Relaxed surfaces of NaSbNi2Si2Al2O12 (P-1)

Miller indices refer to the conventional cell with roughly a = 5.3 Å, b = 5.3 Å, c = 9.7 Å, alpha = 95.0°, beta = 95.0°, gamma = 120.2°. A slab's termination, or an adsorbate's site, needn't be the most stable one. Unless it was free, the lattice is the bulk crystal's, which may come from another functional.

A (1-20) slab (16 Al, 8 Na, 16 Ni, 96 O, 8 Sb and 16 Si atoms), relaxed in r2SCAN+U with the first 54 atoms held:
160
Lattice="9.1612 0 0 -3.0048 19.3546 0 0 0 25.288" pbc="T T F"
O 4.917 0.967 11.151
O 3.414 10.644 11.151
O 8.68 0.947 11.272
Ni 5.37 4.305 11.337
O 7.177 10.624 11.272
Ni 3.867 13.983 11.337
Ni 2.242 4.299 11.419
Sb 8.387 4.302 11.378
Ni 0.74 13.976 11.419
Sb 6.884 13.979 11.378
O -1.068 7.657 11.484
O -2.57 17.335 11.484
O 2.695 7.637 11.606
O 1.193 17.315 11.606
O 5.292 7.571 12.164
O 3.789 17.248 12.164
O 0.65 5.176 12.323
O -0.852 14.853 12.323
O 6.919 5.256 12.382
O 3.819 5.353 12.429
O 5.416 14.934 12.382
O 2.317 15.03 12.429
Al 6.891 7.05 12.585
Si 3.829 7.056 12.587
Si 2.327 16.733 12.587
Al 5.389 16.727 12.585
Na 0.759 9.006 12.701
Na -0.744 18.684 12.701
Al 5.29 1.286 12.816
Si 8.352 1.28 12.815
Al 3.787 10.963 12.816
Si 6.849 10.957 12.815
O 8.362 2.983 12.973
O 5.262 3.079 13.02
O 6.859 12.66 12.973
O 3.76 12.757 13.02
O 2.37 3.16 13.079
O 0.867 12.837 13.079
O 6.889 0.765 13.238
O 5.387 10.442 13.238
O 0.325 0.698 13.796
O -1.178 10.376 13.796
O 4.087 0.678 13.918
O 2.585 10.356 13.918
Ni 0.777 4.037 13.983
Sb 3.794 4.034 14.024
Ni -0.725 13.714 13.983
Sb 2.292 13.711 14.024
Ni 6.811 4.03 14.065
O 3.501 7.389 14.129
Ni 5.309 13.708 14.065
O 1.999 17.066 14.129
O 7.264 7.369 14.251
O 5.762 17.046 14.251
O 2.499 4.435 7.629
O 5.233 4.373 7.643
O 0.997 14.113 7.629
O 3.731 14.05 7.643
O 6.706 1.974 7.789
O 8.374 4.074 7.822
O 5.203 11.651 7.789
O 6.871 13.752 7.822
Al 5.172 2.664 7.933
Al 3.67 12.341 7.933
Na 2.036 0.149 8.101
Na 0.533 9.826 8.101
Si 7.949 2.68 8.521
Si 6.447 12.357 8.521
O 4.081 1.499 8.565
O 2.579 11.176 8.565
O -0.009 1.595 8.662
Ni 0.892 4.657 8.721
Sb 3.797 5.354 8.679
Ni 6.901 5.389 8.653
O 3.496 7.31 8.664
O -1.512 11.272 8.662
Ni -0.611 14.335 8.721
Sb 2.295 15.031 8.679
Ni 5.398 15.067 8.653
O 1.994 16.987 8.664
O 7.255 7.477 8.825
O 5.753 17.154 8.825
O 0.683 7.931 9.488
O -0.82 17.609 9.488
O 2.227 5.548 9.929
O -0.636 5.629 9.888
O 5.315 5.634 9.877
Si -0.764 7.316 9.934
Na 5.392 8.38 9.876
O 0.724 15.225 9.929
O -2.139 15.307 9.888
O 3.813 15.312 9.877
Si -2.267 16.994 9.934
Na 3.89 18.057 9.876
Al 2.25 7.326 9.965
Al 0.748 17.003 9.965
O 7.245 3.266 10.066
O 5.743 12.943 10.066
Si 3.82 1.692 10.197
Si 2.317 11.37 10.197
Al 0.71 1.634 10.262
O 3.9 3.339 10.346
Al -0.792 11.312 10.262
O 2.398 13.017 10.346
O 2.334 1.06 10.394
O 0.746 3.394 10.404
O 0.832 10.737 10.394
O -0.756 13.071 10.404
O 0.696 7.25 14.815
O -0.807 16.927 14.815
O 8.341 4.984 14.906
O 6.839 14.662 14.906
O 2.289 4.964 14.965
O 0.786 14.641 14.965
O 5.011 5.054 15.226
Si -0.754 6.626 15.17
Al 2.301 6.756 15.216
O 3.509 14.731 15.226
Si -2.257 16.303 15.17
Al 0.798 16.433 15.216
Al 0.79 0.971 15.465
Si 3.793 1.003 15.483
O 3.678 2.703 15.477
O 6.906 2.713 15.499
O 0.814 2.762 15.453
Al -0.712 10.648 15.465
Si 2.291 10.68 15.483
O -0.688 12.439 15.453
O 2.176 12.381 15.477
O 5.403 12.391 15.499
Na 5.299 9.435 15.819
Na 3.797 19.112 15.819
O 2.357 0.406 15.866
O 0.854 10.083 15.866
O 4.982 0.886 16.541
O 3.48 10.563 16.541
O 8.676 1.005 16.727
Ni 5.323 2.901 16.744
Sb 8.413 2.952 16.724
Ni 2.162 3.676 16.665
O 3.178 6.726 16.701
O 7.173 10.682 16.727
Ni 3.821 12.578 16.744
Sb 6.911 12.629 16.724
Ni 0.66 13.353 16.665
O 1.676 16.403 16.701
O -1.012 6.735 16.771
O -2.514 16.412 16.771
Si 4.335 5.636 16.85
Si 2.832 15.313 16.85
O 3.891 4.231 17.511
Al 7.124 5.634 17.549
O 2.389 13.908 17.511
Al 5.621 15.312 17.549
O 5.58 6.31 17.594
O 4.078 15.987 17.593
O 0.548 3.909 17.734
O -0.954 13.586 17.734
O 6.996 3.912 17.771
O 5.494 13.589 17.771
